Relaxed structures from a DFT study of a neutral B atom on Ge's site in H-covered Ge(110)

They can include metastable forms and reference structures, such as a clean host or a free molecule. Learned potentials proposed many of the starting structures, and made any amorphous part.

A slab (BGe107H24), relaxed in r2SCAN+rVV10 with the first 24 atoms held:
132
Lattice="12.0007 0 0 0 11.3144 0 0 0 32.5" pbc="T T F"
H 0 0.889 6
H 4 0.889 6
H 8.001 0.889 6
H 2 3.354 6
H 6 3.354 6
H 10.001 3.354 6
H 0 6.546 6
H 4 6.546 6
H 8.001 6.546 6
H 2 9.011 6
H 6 9.011 6
H 10.001 9.011 6
Ge 0 0 7.257
Ge 4 0 7.257
Ge 8.001 0 7.257
Ge 2 4.243 7.257
Ge 6 4.243 7.257
Ge 10.001 4.243 7.257
Ge 0 5.657 7.257
Ge 4 5.657 7.257
Ge 8.001 5.657 7.257
Ge 2 9.9 7.257
Ge 6 9.9 7.257
Ge 10.001 9.9 7.257
Ge -0.001 1.414 9.239
Ge 3.999 1.414 9.237
Ge 7.999 1.414 9.239
Ge 2.001 2.828 9.237
Ge 6.001 2.828 9.237
Ge 10.002 2.828 9.238
Ge 3.999 7.072 9.238
Ge 8 7.072 9.238
Ge 11.999 7.072 9.238
Ge 2.001 8.486 9.238
Ge 6.001 8.486 9.238
Ge 10.002 8.486 9.238
Ge 0.002 0.002 11.235
Ge 4.002 0.002 11.232
Ge 8.002 0.002 11.235
Ge 1.998 4.241 11.231
Ge 5.998 4.241 11.231
Ge 9.998 4.24 11.234
Ge 0.002 5.659 11.233
Ge 4.002 5.66 11.233
Ge 8.002 5.659 11.232
Ge 1.998 9.897 11.234
Ge 5.998 9.897 11.234
Ge 9.998 9.898 11.234
Ge 3.996 1.412 13.233
Ge 7.997 1.411 13.237
Ge 11.997 1.411 13.237
Ge 2.002 2.834 13.233
Ge 6.003 2.833 13.232
Ge 10.003 2.832 13.236
Ge 3.997 7.066 13.237
Ge 7.998 7.066 13.235
Ge 11.996 7.066 13.235
Ge 2.002 8.487 13.236
Ge 6.003 8.487 13.235
Ge 10.003 8.488 13.235
Ge 0.003 0.003 15.241
Ge 4.004 0.002 15.233
Ge 8.004 0.002 15.24
Ge 1.994 4.24 15.236
Ge 5.995 4.239 15.235
Ge 9.996 4.233 15.244
Ge 0.001 5.662 15.241
Ge 4.003 5.663 15.243
Ge 8.006 5.661 15.24
Ge 1.994 9.895 15.24
Ge 5.996 9.895 15.238
Ge 9.996 9.895 15.239
Ge 3.993 1.407 17.236
Ge 7.989 1.402 17.249
Ge 2.003 2.831 17.235
Ge 6.005 2.83 17.233
Ge 10.004 2.824 17.25
Ge 7.995 7.069 17.244
Ge 11.992 7.07 17.246
Ge 2.004 8.49 17.244
Ge 6.003 8.49 17.242
Ge 11.999 1.402 17.251
Ge 3.993 7.066 17.251
Ge 10.004 8.5 17.251
Ge 2.005 4.234 19.234
Ge 5.98 4.232 19.233
Ge 9.993 4.243 19.244
Ge 0.011 5.659 19.244
Ge 7.995 5.658 19.243
Ge 4.003 11.312 19.235
Ge 0.022 0.009 19.267
Ge 7.985 0.01 19.266
Ge 4.004 5.675 19.259
Ge 2.004 9.875 19.263
Ge 5.982 9.875 19.26
Ge 9.992 9.915 19.256
Ge 3.993 1.429 21.211
Ge 10.002 2.842 21.249
Ge 0 7.068 21.243
Ge 7.985 7.067 21.243
Ge 2.051 8.427 21.239
Ge 5.951 8.427 21.235
Ge 10.001 8.475 21.23
Ge 0.019 1.454 21.25
Ge 7.968 1.454 21.251
Ge 2.029 2.885 21.27
Ge 5.974 2.884 21.27
Ge 3.991 6.913 21.372
B 4.001 5.664 23.034
Ge 5.714 4.45 23.142
Ge 2.277 4.451 23.143
Ge 9.997 4.296 23.207
Ge 0.088 5.616 23.199
Ge 7.911 5.613 23.198
Ge 2.004 9.901 23.181
Ge 5.986 9.899 23.179
Ge 9.996 9.925 23.188
Ge 0.011 11.297 23.192
Ge 3.998 11.3 23.176
Ge 7.985 11.295 23.192
H 3.992 6.354 24.026
H 3.994 0.878 24.43
H 10.002 3.368 24.439
H 2.267 3.54 24.391
H 5.734 3.538 24.39
H 0.019 6.56 24.419
H 7.967 6.555 24.42
H 10.001 9.036 24.446
H 0.012 0.857 24.46
H 7.973 0.855 24.46
H 2.011 9.033 24.453
H 5.987 9.031 24.451

A slab (BGe107H24), relaxed in r2SCAN+rVV10 with the first 24 atoms held:
132
Lattice="12.0007 0 0 0 11.3144 0 0 0 32.5" pbc="T T F"
H 0 0.889 6
H 4 0.889 6
H 8.001 0.889 6
H 2 3.354 6
H 6 3.354 6
H 10.001 3.354 6
H 0 6.546 6
H 4 6.546 6
H 8.001 6.546 6
H 2 9.011 6
H 6 9.011 6
H 10.001 9.011 6
Ge 0 0 7.257
Ge 4 0 7.257
Ge 8.001 0 7.257
Ge 2 4.243 7.257
Ge 6 4.243 7.257
Ge 10.001 4.243 7.257
Ge 0 5.657 7.257
Ge 4 5.657 7.257
Ge 8.001 5.657 7.257
Ge 2 9.9 7.257
Ge 6 9.9 7.257
Ge 10.001 9.9 7.257
Ge -0.001 1.415 9.238
Ge 3.999 1.415 9.238
Ge 7.999 1.415 9.238
Ge 2.001 2.829 9.238
Ge 6.001 2.83 9.239
Ge 10.002 2.828 9.238
Ge -0.001 7.072 9.237
Ge 3.999 7.07 9.241
Ge 8 7.071 9.238
Ge 2.002 8.485 9.236
Ge 6.001 8.485 9.236
Ge 10.002 8.486 9.238
Ge 0.003 0.002 11.234
Ge 4.003 0.001 11.232
Ge 8.002 0.002 11.234
Ge 1.998 4.242 11.234
Ge 5.999 4.242 11.234
Ge 9.999 4.241 11.233
Ge 0.001 5.661 11.233
Ge 4.003 5.661 11.241
Ge 8.004 5.661 11.234
Ge 1.999 9.896 11.23
Ge 5.999 9.896 11.231
Ge 9.999 9.899 11.233
Ge 3.998 1.411 13.231
Ge 7.997 1.412 13.236
Ge 11.999 1.412 13.235
Ge 2.005 2.833 13.234
Ge 6.003 2.833 13.235
Ge 10.004 2.831 13.235
Ge 3.998 7.067 13.248
Ge 8.001 7.068 13.236
Ge 11.995 7.069 13.236
Ge 2.003 8.488 13.231
Ge 6.005 8.487 13.232
Ge 10.004 8.496 13.238
Ge 0.012 0.011 15.242
Ge 4.006 0.004 15.234
Ge 7.999 0.012 15.246
Ge 1.998 4.241 15.236
Ge 5.995 4.24 15.238
Ge 9.997 4.228 15.246
Ge 0.003 5.659 15.238
Ge 8.008 5.658 15.239
Ge 1.996 9.897 15.228
Ge 5.998 9.896 15.231
Ge 9.997 9.907 15.243
Ge 4.006 5.664 15.26
Ge 3.997 1.415 17.233
Ge 10.008 2.808 17.248
Ge 0.001 7.066 17.24
Ge 7.993 7.065 17.241
Ge 2.016 8.491 17.228
Ge 5.998 8.49 17.231
Ge 10.007 8.487 17.237
Ge 0.021 1.409 17.256
Ge 7.972 1.411 17.26
Ge 2.024 2.858 17.254
Ge 5.989 2.86 17.258
Ge 3.996 7.056 17.276
Ge 9.998 4.223 19.239
Ge 2.052 4.288 19.247
Ge 0.013 5.642 19.234
Ge 8.004 5.642 19.236
Ge 9.998 9.903 19.233
Ge 0.035 11.292 19.249
Ge 4.008 11.309 19.222
Ge 7.98 11.292 19.25
Ge 5.944 4.29 19.252
Ge 2.023 9.848 19.259
Ge 5.971 9.848 19.261
Ge 4.009 5.828 19.408
B 3.995 7.078 21.106
Ge 0.021 1.405 21.234
Ge 3.999 1.409 21.22
Ge 7.979 1.404 21.236
Ge 2.018 2.848 21.226
Ge 5.996 2.846 21.227
Ge 10.007 2.801 21.234
Ge 0.057 7.085 21.2
Ge 7.939 7.083 21.202
Ge 2.247 8.305 21.167
Ge 5.765 8.302 21.171
Ge 10.005 8.461 21.202
Ge 4.005 5.905 22.834
Ge 2.096 4.388 23.114
Ge 5.908 4.388 23.113
Ge 2.054 9.802 23.103
Ge 5.949 9.803 23.106
Ge 0.055 11.206 23.145
Ge 7.954 11.206 23.148
Ge 10.004 4.262 23.183
Ge 0.014 5.643 23.164
Ge 7.997 5.641 23.165
Ge 10.002 9.89 23.167
Ge 4.004 11.259 23.169
H 4.003 6.769 24.115
H 0.12 0.741 24.431
H 7.883 0.742 24.432
H 3.999 0.819 24.436
H 10.009 3.375 24.443
H 2.256 3.575 24.412
H 5.754 3.577 24.413
H 8.009 6.538 24.418
H 11.993 6.542 24.416
H 2.047 8.979 24.407
H 5.962 8.98 24.41
H 10.007 8.992 24.419

A slab (BGe107H24), relaxed in r2SCAN+rVV10 with the first 24 atoms held:
132
Lattice="12.0007 0 0 0 11.3144 0 0 0 32.5" pbc="T T F"
H 0 0.889 6
H 4 0.889 6
H 8.001 0.889 6
H 2 3.354 6
H 6 3.354 6
H 10.001 3.354 6
H 0 6.546 6
H 4 6.546 6
H 8.001 6.546 6
H 2 9.011 6
H 6 9.011 6
H 10.001 9.011 6
Ge 0 0 7.257
Ge 4 0 7.257
Ge 8.001 0 7.257
Ge 2 4.243 7.257
Ge 6 4.243 7.257
Ge 10.001 4.243 7.257
Ge 0 5.657 7.257
Ge 4 5.657 7.257
Ge 8.001 5.657 7.257
Ge 2 9.9 7.257
Ge 6 9.9 7.257
Ge 10.001 9.9 7.257
Ge 0 1.415 9.238
Ge 3.999 1.416 9.236
Ge 7.998 1.415 9.237
Ge 2.002 2.831 9.238
Ge 6.001 2.831 9.238
Ge 10.002 2.828 9.237
Ge 3.999 7.068 9.247
Ge 8 7.07 9.238
Ge 11.999 7.07 9.238
Ge 2.002 8.484 9.237
Ge 6.001 8.483 9.237
Ge 10.002 8.485 9.237
Ge 0.004 0.001 11.232
Ge 4.002 0.003 11.229
Ge 8.001 0.001 11.231
Ge 1.997 4.243 11.234
Ge 5.998 4.243 11.233
Ge 9.999 4.234 11.237
Ge -0.001 5.661 11.235
Ge 8.006 5.66 11.235
Ge 1.999 9.897 11.231
Ge 5.996 9.897 11.23
Ge 9.998 9.899 11.23
Ge 4.002 5.662 11.253
Ge 0.004 1.401 13.239
Ge 3.996 1.409 13.229
Ge 7.989 1.403 13.236
Ge 2.004 2.832 13.231
Ge 6.003 2.832 13.23
Ge 10.004 2.82 13.238
Ge 7.998 7.074 13.233
Ge 11.994 7.075 13.235
Ge 2.006 8.489 13.232
Ge 6.001 8.489 13.231
Ge 10.003 8.503 13.239
Ge 3.996 7.066 13.268
Ge 4.004 0.001 15.231
Ge 2.005 4.241 15.23
Ge 5.983 4.241 15.228
Ge 9.995 4.247 15.226
Ge 0.01 5.663 15.232
Ge 7.998 5.662 15.231
Ge 5.976 9.869 15.249
Ge 9.994 9.922 15.242
Ge 0.031 0.004 15.253
Ge 7.978 0.007 15.251
Ge 4.004 5.675 15.292
Ge 2.014 9.866 15.253
Ge 3.993 1.428 17.217
Ge 0.022 1.452 17.234
Ge 7.965 1.453 17.235
Ge 10.005 2.835 17.223
Ge -0.001 7.077 17.232
Ge 7.987 7.076 17.231
Ge 2.059 8.429 17.245
Ge 5.95 8.432 17.24
Ge 10.004 8.491 17.222
Ge 2.036 2.893 17.268
Ge 5.973 2.894 17.268
Ge 3.993 6.895 17.44
Ge 0.012 0.014 19.206
Ge 4.004 0.008 19.211
Ge 7.994 0.013 19.205
Ge 9.996 4.255 19.211
Ge 2.236 4.421 19.205
Ge 5.754 4.419 19.203
Ge 0.064 5.641 19.21
Ge 7.948 5.639 19.209
B 4.01 5.667 19.176
Ge 1.993 9.893 19.201
Ge 5.993 9.892 19.201
Ge 9.994 9.915 19.209
Ge 3.996 6.891 20.91
Ge 2.038 2.899 21.147
Ge 5.964 2.9 21.145
Ge 2.059 8.415 21.141
Ge 5.945 8.417 21.144
Ge 3.995 1.43 21.203
Ge 0.032 1.46 21.171
Ge 7.959 1.461 21.169
Ge 10.002 2.832 21.196
Ge 7.992 7.077 21.181
Ge 11.999 7.079 21.182
Ge 10.001 8.492 21.195
Ge 4 5.676 23.029
Ge 2.024 9.859 23.108
Ge 5.973 9.863 23.11
Ge 9.997 9.965 23.133
Ge 0.046 11.293 23.112
Ge 3.999 11.278 23.148
Ge 7.954 11.298 23.111
Ge 2.014 4.278 23.154
Ge 5.982 4.278 23.153
Ge 9.999 4.269 23.164
Ge 0.005 5.651 23.158
Ge 7.995 5.651 23.158
H 3.997 6.696 24.184
H 0.092 0.835 24.394
H 3.995 0.822 24.427
H 7.904 0.84 24.392
H 2.034 3.393 24.415
H 5.968 3.392 24.413
H 10.002 3.375 24.419
H 8 6.544 24.414
H 11.994 6.545 24.414
H 2 9 24.387
H 6.003 9.003 24.388
H 9.998 9.098 24.407

A slab (BGe107H24), relaxed in r2SCAN+rVV10 with the first 24 atoms held:
132
Lattice="12.0007 0 0 0 11.3144 0 0 0 32.5" pbc="T T F"
H 0 0.889 6
H 4 0.889 6
H 8.001 0.889 6
H 2 3.354 6
H 6 3.354 6
H 10.001 3.354 6
H 0 6.546 6
H 4 6.546 6
H 8.001 6.546 6
H 2 9.011 6
H 6 9.011 6
H 10.001 9.011 6
Ge 0 0 7.257
Ge 4 0 7.257
Ge 8.001 0 7.257
Ge 2 4.243 7.257
Ge 6 4.243 7.257
Ge 10.001 4.243 7.257
Ge 0 5.657 7.257
Ge 4 5.657 7.257
Ge 8.001 5.657 7.257
Ge 2 9.9 7.257
Ge 6 9.9 7.257
Ge 10.001 9.9 7.257
Ge 0 1.415 9.236
Ge 3.999 1.415 9.235
Ge 7.997 1.416 9.237
Ge 2.004 2.83 9.237
Ge 6 2.83 9.237
Ge 10.002 2.827 9.236
Ge 8.001 7.07 9.239
Ge 11.997 7.071 9.239
Ge 2.003 8.483 9.236
Ge 6.001 8.483 9.237
Ge 10.002 8.491 9.241
Ge 3.999 7.065 9.253
Ge 0.012 0.009 11.235
Ge 4.004 0.004 11.227
Ge 7.994 0.011 11.236
Ge 2 4.24 11.231
Ge 5.995 4.241 11.232
Ge 9.998 4.227 11.237
Ge 0.002 5.654 11.231
Ge 8.006 5.654 11.232
Ge 1.999 9.896 11.227
Ge 5.996 9.896 11.228
Ge 9.997 9.91 11.235
Ge 4.003 5.662 11.268
Ge 0.023 1.406 13.247
Ge 3.996 1.413 13.226
Ge 7.969 1.41 13.249
Ge 10.006 2.804 13.236
Ge 2.024 2.858 13.247
Ge 5.984 2.861 13.25
Ge 0.003 7.068 13.227
Ge 7.99 7.068 13.227
Ge 2.017 8.488 13.225
Ge 5.993 8.487 13.226
Ge 10.005 8.481 13.222
Ge 3.996 7.053 13.295
Ge 9.996 4.24 15.213
Ge 2.05 4.297 15.238
Ge 5.941 4.299 15.242
Ge 0.014 5.652 15.225
Ge 8 5.652 15.225
Ge 9.996 9.892 15.218
Ge 0.035 11.275 15.232
Ge 4.006 11.301 15.212
Ge 7.977 11.276 15.23
Ge 2.028 9.833 15.265
Ge 5.963 9.834 15.264
Ge 4.006 5.832 15.446
Ge 0.004 1.406 17.199
Ge 3.995 1.408 17.204
Ge 7.989 1.404 17.199
Ge 2.008 2.839 17.2
Ge 6.007 2.838 17.2
Ge 10.007 2.818 17.2
Ge 0.053 7.087 17.204
B 3.988 7.058 17.191
Ge 7.933 7.084 17.204
Ge 2.246 8.307 17.202
Ge 5.764 8.305 17.202
Ge 10.004 8.468 17.204
Ge 4.005 5.831 18.936
Ge 2.028 9.832 19.139
Ge 5.966 9.833 19.14
Ge 9.998 4.241 19.187
Ge 2.051 4.3 19.158
Ge 5.942 4.301 19.155
Ge 0.012 5.655 19.184
Ge 8 5.654 19.184
Ge 9.997 9.891 19.189
Ge 0.035 11.273 19.163
Ge 4.006 11.298 19.194
Ge 7.976 11.274 19.165
Ge 0.029 1.409 21.139
Ge 7.968 1.413 21.138
Ge 2.024 2.857 21.143
Ge 5.981 2.86 21.141
Ge 3.999 7.058 21.071
Ge 3.999 1.414 21.173
Ge 10.005 2.796 21.152
Ge 0.003 7.069 21.181
Ge 7.994 7.069 21.181
Ge 2.015 8.485 21.175
Ge 5.992 8.484 21.175
Ge 10.004 8.483 21.187
Ge 0.016 0.001 23.129
Ge 7.987 0.004 23.127
Ge 10.002 4.225 23.129
Ge 2.008 4.26 23.13
Ge 5.993 4.26 23.13
Ge 8.009 5.623 23.142
Ge 11.997 5.624 23.143
Ge 4.002 5.65 23.06
Ge 2.004 9.915 23.146
Ge 5.997 9.916 23.145
Ge 10 9.947 23.136
Ge 4.002 11.306 23.151
H 3.999 6.602 24.274
H 0.014 0.902 24.379
H 4 0.881 24.409
H 7.984 0.904 24.378
H 10.004 3.337 24.388
H 2.04 3.367 24.385
H 5.965 3.366 24.384
H 8.023 6.5 24.41
H 11.979 6.501 24.41
H 1.998 9.033 24.409
H 6.009 9.035 24.409
H 10 9.076 24.408

A slab (BGe107H24), relaxed in r2SCAN+rVV10 with the first 24 atoms held:
132
Lattice="12.0007 0 0 0 11.3144 0 0 0 32.5" pbc="T T F"
H 0 0.889 6
H 4 0.889 6
H 8.001 0.889 6
H 2 3.354 6
H 6 3.354 6
H 10.001 3.354 6
H 0 6.546 6
H 4 6.546 6
H 8.001 6.546 6
H 2 9.011 6
H 6 9.011 6
H 10.001 9.011 6
Ge 0 0 7.257
Ge 4 0 7.257
Ge 8.001 0 7.257
Ge 2 4.243 7.257
Ge 6 4.243 7.257
Ge 10.001 4.243 7.257
Ge 0 5.657 7.257
Ge 4 5.657 7.257
Ge 8.001 5.657 7.257
Ge 2 9.9 7.257
Ge 6 9.9 7.257
Ge 10.001 9.9 7.257
Ge 0.021 1.409 9.246
Ge 3.998 1.416 9.232
Ge 7.974 1.411 9.246
Ge 10.004 2.808 9.234
Ge 0.005 7.072 9.233
Ge 7.99 7.071 9.233
Ge 2.018 8.481 9.228
Ge 5.988 8.481 9.228
Ge 10.003 8.476 9.228
Ge 2.021 2.853 9.251
Ge 5.984 2.855 9.252
Ge 3.998 7.046 9.278
Ge 9.997 4.239 11.209
Ge 2.05 4.296 11.234
Ge 5.942 4.297 11.237
Ge 0.011 5.65 11.219
Ge 7.999 5.649 11.219
Ge 9.996 9.895 11.213
Ge 0.034 11.275 11.226
Ge 4.005 11.3 11.208
Ge 7.975 11.276 11.224
Ge 2.029 9.834 11.257
Ge 5.963 9.834 11.257
Ge 4.004 5.828 11.431
Ge 0.004 1.404 13.193
Ge 3.995 1.408 13.197
Ge 7.987 1.403 13.193
Ge 2.008 2.838 13.194
Ge 6.005 2.837 13.194
Ge 10.006 2.815 13.194
Ge 0.053 7.086 13.194
B 3.988 7.056 13.183
Ge 7.932 7.084 13.194
Ge 2.245 8.306 13.19
Ge 5.763 8.304 13.19
Ge 10.004 8.467 13.193
Ge 4.005 5.83 14.932
Ge 2.028 9.83 15.129
Ge 5.962 9.831 15.13
Ge 9.996 4.239 15.181
Ge 2.049 4.297 15.155
Ge 5.94 4.299 15.15
Ge 0.012 5.652 15.173
Ge 7.999 5.651 15.172
Ge 9.995 9.891 15.178
Ge 0.035 11.272 15.16
Ge 4.006 11.298 15.187
Ge 7.976 11.273 15.162
Ge 0.023 1.404 17.144
Ge 7.968 1.408 17.143
Ge 2.023 2.856 17.146
Ge 5.984 2.86 17.143
Ge 3.995 7.052 17.085
Ge 3.996 1.412 17.172
Ge 10.005 2.803 17.157
Ge 0.002 7.066 17.171
Ge 7.989 7.065 17.17
Ge 2.016 8.486 17.169
Ge 5.992 8.486 17.168
Ge 10.004 8.48 17.175
Ge 4.002 5.658 19.109
Ge 0.01 0.01 19.159
Ge 4.003 0.004 19.173
Ge 7.994 0.012 19.157
Ge 1.999 4.236 19.163
Ge 5.995 4.236 19.162
Ge 9.998 4.221 19.16
Ge 0 5.651 19.165
Ge 8.005 5.651 19.164
Ge 1.998 9.897 19.166
Ge 5.996 9.897 19.165
Ge 9.997 9.91 19.16
Ge 3.998 7.067 21.115
Ge 0.001 1.412 21.162
Ge 3.998 1.41 21.171
Ge 7.996 1.412 21.161
Ge 2.003 2.829 21.163
Ge 5.999 2.829 21.162
Ge 10.002 2.824 21.166
Ge 8.003 7.068 21.158
Ge 11.995 7.069 21.158
Ge 2.001 8.482 21.156
Ge 6.002 8.481 21.155
Ge 10.001 8.493 21.157
Ge 2 4.265 23.13
Ge 5.998 4.265 23.129
Ge 10 4.257 23.136
Ge 4 5.65 23.098
Ge 8.002 5.645 23.135
Ge 11.998 5.645 23.135
Ge 2.001 9.904 23.135
Ge 5.998 9.903 23.134
Ge 9.999 9.914 23.135
Ge 0.004 11.293 23.133
Ge 4 11.29 23.141
Ge 7.996 11.294 23.132
H 3.999 6.57 24.335
H 0.006 0.874 24.388
H 4 0.863 24.401
H 7.991 0.874 24.387
H 2.013 3.377 24.389
H 5.987 3.377 24.389
H 10.001 3.364 24.392
H 8 6.538 24.391
H 11.998 6.537 24.391
H 1.997 9.011 24.391
H 6.004 9.011 24.39
H 10 9.018 24.389

A slab (BGe107H23), relaxed in r2SCAN+rVV10 with the first 24 atoms held:
131
Lattice="12.0007 0 0 0 11.3144 0 0 0 32.5" pbc="T T F"
H 0 0.889 6
H 4 0.889 6
H 8.001 0.889 6
H 2 3.354 6
H 6 3.354 6
H 10.001 3.354 6
H 0 6.546 6
H 4 6.546 6
H 8.001 6.546 6
H 2 9.011 6
H 6 9.011 6
H 10.001 9.011 6
Ge 0 0 7.257
Ge 4 0 7.257
Ge 8.001 0 7.257
Ge 2 4.243 7.257
Ge 6 4.243 7.257
Ge 10.001 4.243 7.257
Ge 0 5.657 7.257
Ge 4 5.657 7.257
Ge 8.001 5.657 7.257
Ge 2 9.9 7.257
Ge 6 9.9 7.257
Ge 10.001 9.9 7.257
Ge 0 1.415 9.238
Ge 4 1.415 9.237
Ge 8.001 1.415 9.238
Ge 2 2.827 9.236
Ge 6 2.827 9.236
Ge 10.001 2.827 9.237
Ge 0 7.073 9.237
Ge 4 7.073 9.237
Ge 8.001 7.073 9.237
Ge 2 8.485 9.237
Ge 6.001 8.485 9.237
Ge 10.001 8.485 9.238
Ge 0 0.001 11.232
Ge 4 0 11.23
Ge 8 0.001 11.232
Ge 2 4.243 11.227
Ge 6.001 4.243 11.227
Ge 10.001 4.242 11.231
Ge -0.001 5.657 11.229
Ge 4 5.657 11.231
Ge 8.001 5.657 11.229
Ge 2 9.899 11.231
Ge 6.001 9.899 11.231
Ge 10.001 9.901 11.232
Ge 0 1.415 13.232
Ge 4 1.415 13.227
Ge 8.001 1.414 13.232
Ge 2 2.83 13.225
Ge 6.001 2.83 13.225
Ge 10.001 2.829 13.23
Ge 4 7.071 13.23
Ge 8.002 7.069 13.228
Ge 11.999 7.069 13.228
Ge 1.999 8.484 13.229
Ge 6.002 8.484 13.229
Ge 10.001 8.486 13.229
Ge 1.998 4.244 15.223
Ge 6.002 4.244 15.223
Ge 10.001 4.235 15.235
Ge 4 5.656 15.23
Ge 8.005 5.658 15.23
Ge 11.996 5.658 15.23
Ge 1.999 9.9 15.227
Ge 6.002 9.9 15.227
Ge 10.001 9.898 15.23
Ge -0.001 11.313 15.23
Ge 4 11.312 15.222
Ge 8.001 11.313 15.23
Ge 0.003 1.402 17.238
Ge 4 1.408 17.221
Ge 7.998 1.402 17.238
Ge 1.999 2.82 17.211
Ge 6.002 2.82 17.211
Ge 10.001 2.817 17.236
Ge 4 7.083 17.224
Ge 8.004 7.074 17.229
Ge 11.997 7.074 17.229
Ge 1.996 8.49 17.228
Ge 6.005 8.49 17.227
Ge 10.001 8.499 17.238
Ge 2.001 4.235 19.204
Ge 5.999 4.235 19.204
Ge 10.001 4.238 19.228
Ge 4 5.645 19.208
Ge 0 5.654 19.221
Ge 8 5.654 19.221
Ge 2.01 9.88 19.243
Ge 5.991 9.88 19.243
Ge 10.001 9.915 19.245
Ge 4 11.305 19.216
Ge 0.018 0.005 19.253
Ge 7.983 0.005 19.253
Ge 0.011 1.438 21.249
Ge 4 1.412 21.204
Ge 7.99 1.438 21.249
Ge 10.001 2.837 21.235
Ge 2.026 2.852 21.214
Ge 5.974 2.852 21.214
Ge -0.001 7.066 21.218
Ge 8.001 7.066 21.218
Ge 2.02 8.439 21.226
Ge 5.98 8.439 21.226
Ge 10.001 8.482 21.226
Ge 4 6.975 21.308
B 4 5.433 22.644
Ge 2.248 4.44 23.107
Ge 5.753 4.44 23.107
Ge 10.001 4.275 23.204
Ge 0.07 5.63 23.18
Ge 7.93 5.63 23.181
Ge 2.008 9.898 23.18
Ge 5.993 9.898 23.18
Ge 10.001 9.917 23.195
Ge 0.011 11.291 23.199
Ge 4 11.293 23.175
Ge 7.99 11.291 23.199
H 4 0.874 24.43
H 2.373 3.552 24.36
H 5.627 3.553 24.361
H 0.051 6.539 24.426
H 7.948 6.54 24.426
H 2.018 9.013 24.443
H 5.982 9.013 24.442
H 0.023 0.853 24.467
H 7.978 0.853 24.467
H 10.001 3.367 24.45
H 10.001 9.025 24.452
